Relaxed point defects in Ca2NiSi3 (Fddd)

Each is one defect in a periodic cell, named by the atoms that it adds and removes. Nearby atoms may have rearranged, and its site needn't be the most stable one. Unless it was free, the lattice is the bulk crystal's, which may come from another functional.

One Ca vacancy (Ca23Ni12Si36), relaxed in r2SCAN:
71
Lattice="0 -6.8893 -8.7075 11.921 6.8893 0 23.842 13.7787 17.415" pbc="T T T"
Si 4.039 -2.266 -4.376
Ni 5.964 -1.155 -4.359
Si 11.852 2.236 -4.362
Si 7.901 -2.251 -4.339
Si 9.952 -1.055 -4.349
Ni 9.911 1.162 -4.291
Ca 3.977 -0.004 -2.193
Ca 7.951 0.002 -2.168
Ca 9.932 3.437 -2.178
Ca 13.912 3.447 -2.178
Si 5.888 1.185 -0.007
Si 10.003 1.186 0.025
Si 13.838 1.186 0.002
Ni 11.922 2.307 0.003
Si 7.947 2.379 0.007
Si 15.895 2.378 0.008
Si 11.92 4.529 -0.022
Ni 15.886 4.598 -0.009
Si 13.964 5.713 -0.032
Si 17.81 5.705 0.015
Ca 5.96 3.445 2.182
Ca 9.953 3.481 2.172
Ca 13.893 3.486 2.171
Ca 15.852 6.882 2.18
Ca 19.868 6.893 2.167
Si 11.99 4.653 4.346
Si 17.883 5.826 4.344
Ni 17.878 8.045 4.348
Si 21.855 7.965 4.339
Ni 25.821 8.039 4.341
Si 19.803 9.155 4.331
Si 15.843 4.619 4.366
Ni 13.931 5.727 4.416
Si 13.89 7.944 4.359
Si 15.941 9.14 4.368
Si 23.906 9.177 4.361
Ca 11.921 6.889 6.535
Ca 15.891 6.888 6.54
Ca 19.865 6.893 6.515
Ca 17.881 10.334 6.532
Ca 21.851 10.332 6.53
Ca 25.831 10.342 6.53
Si 17.953 8.073 8.723
Si 21.799 8.066 8.676
Ni 19.877 9.181 8.699
Si 23.843 9.249 8.685
Si 19.868 11.401 8.715
Si 27.816 11.399 8.715
Ni 23.841 11.472 8.711
Si 21.925 12.593 8.71
Si 25.759 12.593 8.732
Si 29.875 12.593 8.7
Si 33.724 12.604 8.699
Ca 17.881 10.334 10.888
Ca 21.87 10.292 10.878
Ca 25.81 10.297 10.879
Ca 23.842 13.779 10.901
Ca 27.816 13.775 10.874
Ca 31.832 13.786 10.887
Si 19.939 11.524 13.037
Ni 21.863 12.629 13.048
Si 25.829 12.703 13.046
Si 27.745 16.034 13.037
Si 23.778 11.491 13.068
Si 29.801 14.842 13.051
Si 31.841 16.048 13.073
Ca 23.842 13.779 15.219
Ca 29.802 17.223 15.232
Si 25.881 14.953 17.407
Ni 27.804 16.068 17.412
Ni 31.801 18.379 17.412

One Ni vacancy (Ca24Ni11Si36), relaxed in r2SCAN:
71
Lattice="0 -6.8893 -8.7075 11.921 6.8893 0 23.842 13.7787 17.415" pbc="T T T"
Si 4.038 -2.261 -4.377
Ni 5.96 -1.153 -4.354
Ni 9.935 1.151 -4.354
Si 11.853 2.259 -4.385
Si 7.883 -2.261 -4.33
Si 9.934 -1.069 -4.332
Ca 3.975 -0.003 -2.189
Ca 7.942 0.003 -2.164
Ca 11.919 0.005 -2.159
Ca 9.937 3.45 -2.185
Ca 13.904 3.45 -2.192
Si 2.056 1.164 0.015
Si 5.888 1.184 -0.011
Si 9.987 1.198 0.013
Si 13.855 1.198 -0.013
Ni 11.921 2.288 0
Si 7.94 2.383 0.003
Si 15.902 2.383 -0.003
Si 11.921 4.51 0
Ni 7.95 4.591 -0.001
Ni 15.892 4.591 0.001
Si 9.86 5.696 0.013
Si 13.982 5.696 -0.013
Si 17.801 5.704 0.014
Si 21.841 5.749 -0.01
Ca 5.965 3.442 2.178
Ca 13.905 3.45 2.185
Ca 9.938 3.45 2.192
Ca 11.92 6.884 2.171
Ca 15.895 6.885 2.19
Ca 19.867 6.89 2.166
Ca 23.844 6.894 2.159
Si 19.804 9.149 4.344
Si 27.747 9.149 4.347
Si 11.988 4.631 4.375
Si 15.827 4.626 4.378
Ni 13.908 5.74 4.378
Si 17.881 5.816 4.354
Si 13.905 7.961 4.353
Ni 17.881 8.038 4.354
Si 21.858 7.961 4.354
Ni 25.828 8.04 4.354
Si 15.959 9.149 4.363
Si 23.91 9.149 4.385
Ca 15.896 6.89 6.541
Ca 19.868 6.885 6.518
Ca 17.877 10.332 6.53
Ca 21.857 10.335 6.555
Ca 25.828 10.333 6.566
Si 17.954 8.073 8.718
Si 21.786 8.054 8.693
Ni 19.875 9.187 8.706
Si 23.842 9.176 8.707
Ni 27.809 9.187 8.709
Si 19.848 11.408 8.707
Si 27.836 11.408 8.708
Si 25.843 12.638 8.718
Si 29.883 12.594 8.693
Ca 21.856 10.333 10.849
Ca 17.876 10.331 10.891
Ca 25.827 10.335 10.86
Ca 27.821 13.782 10.871
Ca 31.788 13.776 10.896
Si 19.936 11.516 13.037
Si 23.775 11.52 13.04
Ni 21.855 12.629 13.037
Si 25.829 12.71 13.039
Si 29.802 14.848 13.061
Si 31.858 16.038 13.068
Ca 23.843 13.774 15.244
Ca 29.808 17.22 15.231

One Si vacancy (Ca24Ni12Si35), relaxed in r2SCAN:
71
Lattice="0 -6.8893 -8.7075 11.921 6.8893 0 23.842 13.7787 17.415" pbc="T T T"
Ni 4.146 -4.489 -8.701
Ca 5.951 -3.446 -6.548
Si 4.032 -2.259 -4.376
Si 9.929 -1.074 -4.358
Ni 9.931 1.145 -4.36
Si 11.85 2.26 -4.383
Si 7.878 -2.265 -4.345
Ni 5.954 -1.154 -4.347
Ca 3.978 -0.024 -2.156
Ca 7.956 -0.01 -2.175
Ca 11.919 0.008 -2.195
Ca 9.922 3.44 -2.17
Ca 13.899 3.444 -2.198
Si 5.921 1.12 -0.014
Si 9.99 1.178 0.012
Si 13.835 1.218 -0.018
Ni 11.904 2.3 -0.004
Si 7.933 2.366 0.001
Si 15.896 2.389 -0.002
Si 11.912 4.524 -0.005
Ni 7.931 4.584 -0.001
Ni 15.888 4.61 -0.008
Si 9.855 5.696 0.012
Si 13.95 5.661 -0.015
Si 17.852 5.659 0.015
Ca 11.916 6.887 2.139
Ca 15.893 6.865 2.146
Ca 9.921 3.439 2.174
Ca 13.901 3.447 2.185
Ca 19.881 6.878 2.175
Ca 23.837 6.898 2.192
Si 11.981 4.626 4.343
Ni 13.901 5.739 4.34
Si 17.875 5.816 4.343
Si 13.903 7.96 4.314
Ni 17.874 8.035 4.341
Si 15.953 9.146 4.321
Si 19.796 9.145 4.336
Si 15.822 4.63 4.376
Si 21.852 7.959 4.362
Ni 25.824 8.039 4.419
Si 23.906 9.15 4.382
Si 27.74 9.147 4.381
Ca 15.89 6.907 6.522
Ca 19.858 6.88 6.529
Ca 17.881 10.324 6.52
Ca 21.85 10.326 6.523
Ca 29.79 10.328 6.537
Ca 25.813 10.355 6.563
Si 17.944 8.072 8.721
Si 21.794 8.058 8.693
Ni 19.87 9.171 8.706
Si 23.791 9.266 8.711
Si 19.89 11.385 8.705
Ni 23.853 11.471 8.704
Si 27.775 11.468 8.706
Si 21.933 12.59 8.693
Si 29.857 12.59 8.694
Si 25.742 12.653 8.724
Ca 17.879 10.323 10.901
Ca 21.852 10.329 10.885
Ca 25.811 10.354 10.859
Ca 27.809 13.797 10.888
Ca 31.778 13.768 10.884
Si 19.928 11.512 13.053
Si 23.771 11.518 13.075
Ni 21.849 12.627 13.067
Si 25.825 12.71 13.067
Si 29.798 14.844 13.071
Si 31.851 16.033 13.072
Ca 23.837 13.773 15.27
